Relaxed crystal structures

BaNb2O6 (Pmma), relaxed in r2SCANh:
{"group": "Pmma", "cell": {"a": 10.48, "b": 3.912, "c": 6.149}, "sites": [["Ba", "2e", 0.25, 0, 0.1824], ["Nb", "4j", 0.0773, 0.5, 0.7148], ["O", "2b", 0, 0.5, 0], ["O", "2f", 0.25, 0.5, 0.8426], ["O", "4i", 0.0845, 0, 0.7212], ["O", "4j", 0.1074, 0.5, 0.3974]]}

Ba8Nb15AsO48 (Cm), relaxed in r2SCANh:
{"group": "Cm", "cell": {"a": 12.364, "b": 15.503, "c": 11.971, "beta": 120.59}, "sites": [["Ba", "4b", 0, 0.1248, 0], ["Ba", "4b", 0.0014, 0.3753, 0.001], ["Ba", "4b", 0.0543, 0.125, 0.4943], ["Ba", "4b", 0.0582, 0.3755, 0.4971], ["Nb", "2a", 0.197, 0, 0.8383], ["Nb", "2a", 0.2031, 0, 0.3396], ["Nb", "2a", 0.3524, 0, 0.1944], ["Nb", "2a", 0.4054, 0, 0.6885], ["Nb", "2a", 0.7011, 0, 0.8467], ["Nb", "2a", 0.8426, 0, 0.1944], ["Nb", "2a", 0.9019, 0, 0.6787], ["Nb", "4b", 0.199, 0.2499, 0.8406], ["Nb", "4b", 0.2026, 0.2547, 0.3415], ["Nb", "4b", 0.3455, 0.2498, 0.1898], ["Nb", "4b", 0.405, 0.2502, 0.6868], ["As", "2a", 0.6993, 0, 0.3417], ["O", "2a", 0.0169, 0, 0.3056], ["O", "2a", 0.064, 0, 0.6605], ["O", "2a", 0.0684, 0, 0.8781], ["O", "2a", 0.1688, 0, 0.1621], ["O", "2a", 0.2499, 0, 0.5334], ["O", "2a", 0.3432, 0, 0.0333], ["O", "2a", 0.3431, 0, 0.8014], ["O", "2a", 0.374, 0, 0.3866], ["O", "2a", 0.5333, 0, 0.2992], ["O", "2a", 0.5606, 0, 0.6667], ["O", "2a", 0.5786, 0, 0.8929], ["O", "2a", 0.6627, 0, 0.1744], ["O", "2a", 0.7417, 0, 0.5148], ["O", "2a", 0.8305, 0, 0.782], ["O", "2a", 0.8486, 0, 0.0348], ["O", "2a", 0.8591, 0, 0.3833], ["O", "4b", 0.021, 0.2501, 0.2997], ["O", "4b", 0.0626, 0.2514, 0.6632], ["O", "4b", 0.0751, 0.248, 0.8858], ["O", "4b", 0.1661, 0.2488, 0.1628], ["O", "4b", 0.1849, 0.1249, 0.3447], ["O", "4b", 0.1885, 0.3794, 0.3444], ["O", "4b", 0.225, 0.1249, 0.8473], ["O", "4b", 0.226, 0.375, 0.8528], ["O", "4b", 0.2457, 0.2498, 0.5322], ["O", "4b", 0.3278, 0.3746, 0.1843], ["O", "4b", 0.3377, 0.1242, 0.1952], ["O", "4b", 0.3412, 0.2533, 0.7979], ["O", "4b", 0.3474, 0.2479, 0.0334], ["O", "4b", 0.3718, 0.2505, 0.3879], ["O", "4b", 0.4177, 0.3757, 0.6724], ["O", "4b", 0.4195, 0.1259, 0.686]]}

BaNb2O6 (Pmc21), relaxed in r2SCANh:
{"group": "Pmc2_1", "cell": {"a": 3.884, "b": 6.233, "c": 10.355}, "sites": [["Ba", "2a", 0, 0.1914, 0], ["Nb", "2b", 0.5, 0.2559, 0.3454], ["Nb", "2b", 0.5, 0.308, 0.6945], ["O", "2a", 0, 0.2102, 0.3542], ["O", "2a", 0, 0.3413, 0.6952], ["O", "2b", 0.5, 0.0718, 0.8054], ["O", "2b", 0.5, 0.1515, 0.5395], ["O", "2b", 0.5, 0.3546, 0.1694], ["O", "2b", 0.5, 0.4563, 0.8937]]}

Ba7MgNb16O48 (Fmm2), relaxed in r2SCANh:
{"group": "Fmm2", "cell": {"a": 15.44, "b": 20.674, "c": 12.502}, "sites": [["Ba", "4a", 0, 0, 0], ["Ba", "8b", 0.25, 0.25, 0.1702], ["Ba", "8c", 0, 0.2439, 0.6605], ["Ba", "8d", 0.245, 0, 0.4638], ["Mg", "4a", 0, 0, 0.3625], ["Nb", "16e", 0.1234, 0.1564, 0.4414], ["Nb", "16e", 0.1241, 0.0863, 0.7259], ["Nb", "16e", 0.1259, 0.1652, 0.936], ["Nb", "16e", 0.1265, 0.0873, 0.2198], ["O", "8c", 0, 0.0678, 0.2244], ["O", "8c", 0, 0.0933, 0.7197], ["O", "8c", 0, 0.1695, 0.4713], ["O", "8c", 0, 0.1701, 0.9538], ["O", "8d", 0.1262, 0, 0.6694], ["O", "8d", 0.135, 0, 0.1538], ["O", "16e", 0.1059, 0.0672, 0.3872], ["O", "16e", 0.1156, 0.0721, 0.8841], ["O", "16e", 0.1199, 0.1776, 0.2895], ["O", "16e", 0.1243, 0.1313, 0.0917], ["O", "16e", 0.1275, 0.183, 0.7869], ["O", "16e", 0.1366, 0.131, 0.5955], ["O", "16e", 0.1387, 0.2487, 0.4932], ["O", "16e", 0.2474, 0.081, 0.2466], ["O", "16e", 0.2488, 0.149, 0.4446]]}

BaNb2O6 (Pmma), relaxed in r2SCANh:
{"group": "Pmma", "cell": {"a": 10.526, "b": 7.778, "c": 6.093}, "sites": [["Ba", "2e", 0.25, 0, 0.1659], ["Ba", "2f", 0.25, 0.5, 0.2149], ["Nb", "8l", 0.0777, 0.2509, 0.7167], ["O", "4g", 0, 0.2897, 0], ["O", "4i", 0.0823, 0, 0.762], ["O", "4j", 0.0912, 0.5, 0.6821], ["O", "4k", 0.25, 0.2548, 0.8438], ["O", "8l", 0.1061, 0.2348, 0.3968]]}

Ba7SnNb16O48 (Fmm2), relaxed in r2SCANh:
{"group": "Fmm2", "cell": {"a": 15.47, "b": 20.884, "c": 12.373}, "sites": [["Ba", "4a", 0, 0, 0], ["Ba", "8b", 0.25, 0.25, 0.1759], ["Ba", "8c", 0, 0.2473, 0.1615], ["Ba", "8d", 0.2448, 0, 0.4615], ["Sn", "4a", 0, 0, 0.4518], ["Nb", "16e", 0.1234, 0.1627, 0.4408], ["Nb", "16e", 0.1249, 0.087, 0.7236], ["Nb", "16e", 0.1262, 0.086, 0.2209], ["Nb", "16e", 0.1256, 0.162, 0.9384], ["O", "8c", 0, 0.0806, 0.2009], ["O", "8c", 0, 0.0901, 0.7196], ["O", "8c", 0, 0.1667, 0.4751], ["O", "8c", 0, 0.167, 0.9663], ["O", "8d", 0.1259, 0, 0.6737], ["O", "8d", 0.1318, 0, 0.1547], ["O", "16e", 0.1055, 0.0688, 0.3827], ["O", "16e", 0.117, 0.0728, 0.8899], ["O", "16e", 0.1172, 0.1785, 0.2882], ["O", "16e", 0.1229, 0.1812, 0.7857], ["O", "16e", 0.1324, 0.2486, 0.4989], ["O", "16e", 0.1408, 0.1326, 0.0929], ["O", "16e", 0.1424, 0.1242, 0.5887], ["O", "16e", 0.2483, 0.079, 0.2512], ["O", "16e", 0.2485, 0.1585, 0.4353]]}

Ba7PbNb16O48 (Fmm2), relaxed in r2SCANh:
{"group": "Fmm2", "cell": {"a": 15.503, "b": 20.959, "c": 12.28}, "sites": [["Ba", "4a", 0, 0, 0], ["Ba", "8b", 0.25, 0.25, 0.1783], ["Ba", "8c", 0, 0.2485, 0.1633], ["Ba", "8d", 0.2471, 0, 0.4651], ["Pb", "4a", 0, 0, 0.4679], ["Nb", "16e", 0.1242, 0.163, 0.4416], ["Nb", "16e", 0.1252, 0.0859, 0.7238], ["Nb", "16e", 0.1252, 0.1628, 0.939], ["Nb", "16e", 0.1262, 0.086, 0.2228], ["O", "8c", 0, 0.0818, 0.2055], ["O", "8c", 0, 0.0868, 0.7144], ["O", "8c", 0, 0.1663, 0.4728], ["O", "8c", 0, 0.1659, 0.9678], ["O", "8d", 0.1258, 0, 0.6643], ["O", "8d", 0.1293, 0, 0.1579], ["O", "16e", 0.1107, 0.0705, 0.3866], ["O", "16e", 0.1169, 0.0727, 0.888], ["O", "16e", 0.1181, 0.1785, 0.2867], ["O", "16e", 0.1203, 0.1802, 0.7848], ["O", "16e", 0.13, 0.2495, 0.5015], ["O", "16e", 0.1422, 0.1292, 0.0907], ["O", "16e", 0.1442, 0.1262, 0.5895], ["O", "16e", 0.2491, 0.0774, 0.2502], ["O", "16e", 0.2494, 0.163, 0.4331]]}

Ba7SrNb16O48 (Fmm2), relaxed in r2SCANh:
{"group": "Fmm2", "cell": {"a": 15.498, "b": 21.063, "c": 12.107}, "sites": [["Ba", "4a", 0, 0, 0], ["Ba", "8b", 0.25, 0.25, 0.1885], ["Ba", "8c", 0, 0.249, 0.1646], ["Ba", "8d", 0.2491, 0, 0.4673], ["Sr", "4a", 0, 0, 0.4975], ["Nb", "16e", 0.1253, 0.085, 0.7222], ["Nb", "16e", 0.1251, 0.1633, 0.4418], ["Nb", "16e", 0.1254, 0.1639, 0.9399], ["Nb", "16e", 0.1255, 0.0858, 0.2239], ["O", "8c", 0, 0.0831, 0.6959], ["O", "8c", 0, 0.0846, 0.2001], ["O", "8c", 0, 0.1658, 0.9676], ["O", "8c", 0, 0.1676, 0.4692], ["O", "8d", 0.1258, 0, 0.1607], ["O", "8d", 0.1257, 0, 0.6515], ["O", "16e", 0.1123, 0.0718, 0.3875], ["O", "16e", 0.1151, 0.0717, 0.8826], ["O", "16e", 0.116, 0.1776, 0.7805], ["O", "16e", 0.1178, 0.1778, 0.2814], ["O", "16e", 0.1285, 0.2495, 0.0035], ["O", "16e", 0.1468, 0.1242, 0.0833], ["O", "16e", 0.15, 0.1273, 0.5855], ["O", "16e", 0.2498, 0.0754, 0.2466], ["O", "16e", 0.25, 0.1693, 0.4221]]}

Ba8TaNb15O48 (Cm), relaxed in r2SCANh:
{"group": "Cm", "cell": {"a": 12.462, "b": 15.544, "c": 12.079, "beta": 121.02}, "sites": [["Ba", "4b", 0, 0.1253, 0], ["Ba", "4b", 0.0003, 0.3753, 0.001], ["Ba", "4b", 0.0575, 0.125, 0.4998], ["Ba", "4b", 0.0585, 0.375, 0.5002], ["Ta", "2a", 0.8539, 0, 0.1539], ["Nb", "2a", 0.1522, 0, 0.8059], ["Nb", "2a", 0.2107, 0, 0.3056], ["Nb", "2a", 0.3531, 0, 0.1547], ["Nb", "2a", 0.3586, 0, 0.6549], ["Nb", "2a", 0.6515, 0, 0.8052], ["Nb", "2a", 0.7111, 0, 0.3051], ["Nb", "2a", 0.8587, 0, 0.6543], ["Nb", "4b", 0.1527, 0.2499, 0.806], ["Nb", "4b", 0.2103, 0.2501, 0.3059], ["Nb", "4b", 0.353, 0.25, 0.155], ["Nb", "4b", 0.3591, 0.2499, 0.655], ["O", "2a", 0.0358, 0, 0.195], ["O", "2a", 0.1848, 0, 0.1072], ["O", "2a", 0.2104, 0, 0.4609], ["O", "2a", 0.2153, 0, 0.6951], ["O", "2a", 0.308, 0, 0.9611], ["O", "2a", 0.3911, 0, 0.3313], ["O", "2a", 0.4797, 0, 0.6078], ["O", "2a", 0.4961, 0, 0.8311], ["O", "2a", 0.5369, 0, 0.1963], ["O", "2a", 0.6847, 0, 0.1082], ["O", "2a", 0.7108, 0, 0.4614], ["O", "2a", 0.7159, 0, 0.6959], ["O", "2a", 0.8076, 0, 0.9624], ["O", "2a", 0.8921, 0, 0.331], ["O", "2a", 0.9794, 0, 0.6071], ["O", "2a", 0.9966, 0, 0.831], ["O", "4b", 0.0367, 0.2504, 0.1951], ["O", "4b", 0.1357, 0.1251, 0.8054], ["O", "4b", 0.136, 0.3751, 0.8058], ["O", "4b", 0.1849, 0.25, 0.1068], ["O", "4b", 0.2098, 0.2498, 0.4611], ["O", "4b", 0.2153, 0.2501, 0.6951], ["O", "4b", 0.2253, 0.1249, 0.3042], ["O", "4b", 0.227, 0.3748, 0.306], ["O", "4b", 0.3084, 0.25, 0.961], ["O", "4b", 0.3319, 0.1249, 0.6463], ["O", "4b", 0.3322, 0.3749, 0.6464], ["O", "4b", 0.3711, 0.1248, 0.1461], ["O", "4b", 0.3713, 0.3746, 0.1467], ["O", "4b", 0.3915, 0.2495, 0.3312], ["O", "4b", 0.479, 0.2498, 0.6068], ["O", "4b", 0.4966, 0.2498, 0.8312]]}

Ba8Nb15SbO48 (Cm), relaxed in r2SCANh:
{"group": "Cm", "cell": {"a": 12.439, "b": 15.557, "c": 12.065, "beta": 120.98}, "sites": [["Ba", "4b", 0, 0.1244, 0], ["Ba", "4b", 0.0017, 0.3742, 0.0026], ["Ba", "4b", 0.4434, 0.375, 0.5026], ["Ba", "4b", 0.4466, 0.1251, 0.5035], ["Nb", "2a", 0.1447, 0, 0.3464], ["Nb", "2a", 0.1491, 0, 0.8476], ["Nb", "2a", 0.2912, 0, 0.6969], ["Nb", "2a", 0.3512, 0, 0.1961], ["Nb", "2a", 0.6447, 0, 0.3493], ["Nb", "2a", 0.7895, 0, 0.6968], ["Nb", "2a", 0.8522, 0, 0.1959], ["Nb", "4b", 0.1435, 0.2497, 0.3468], ["Nb", "4b", 0.1487, 0.2505, 0.8464], ["Nb", "4b", 0.2916, 0.2502, 0.6953], ["Nb", "4b", 0.3495, 0.25, 0.1948], ["Sb", "2a", 0.6451, 0, 0.8496], ["O", "2a", 0.0076, 0, 0.1702], ["O", "2a", 0.0195, 0, 0.3901], ["O", "2a", 0.1128, 0, 0.6695], ["O", "2a", 0.1952, 0, 0.04], ["O", "2a", 0.2874, 0, 0.307], ["O", "2a", 0.2904, 0, 0.541], ["O", "2a", 0.3177, 0, 0.8932], ["O", "2a", 0.4703, 0, 0.8096], ["O", "2a", 0.5051, 0, 0.171], ["O", "2a", 0.5229, 0, 0.3952], ["O", "2a", 0.6083, 0, 0.67], ["O", "2a", 0.6922, 0, 0.035], ["O", "2a", 0.7837, 0, 0.3013], ["O", "2a", 0.7916, 0, 0.539], ["O", "2a", 0.8167, 0, 0.8903], ["O", "2a", 0.9642, 0, 0.8054], ["O", "4b", 0.0057, 0.25, 0.1701], ["O", "4b", 0.0225, 0.2488, 0.394], ["O", "4b", 0.111, 0.2482, 0.6696], ["O", "4b", 0.1313, 0.1244, 0.8541], ["O", "4b", 0.131, 0.3737, 0.8532], ["O", "4b", 0.1704, 0.1248, 0.3545], ["O", "4b", 0.1696, 0.3748, 0.3556], ["O", "4b", 0.1935, 0.249, 0.0398], ["O", "4b", 0.2734, 0.3745, 0.6912], ["O", "4b", 0.2802, 0.1246, 0.699], ["O", "4b", 0.2864, 0.2514, 0.3054], ["O", "4b", 0.2925, 0.2487, 0.5397], ["O", "4b", 0.3173, 0.25, 0.8939], ["O", "4b", 0.3644, 0.3755, 0.1903], ["O", "4b", 0.3663, 0.1252, 0.1964], ["O", "4b", 0.4656, 0.2515, 0.806]]}
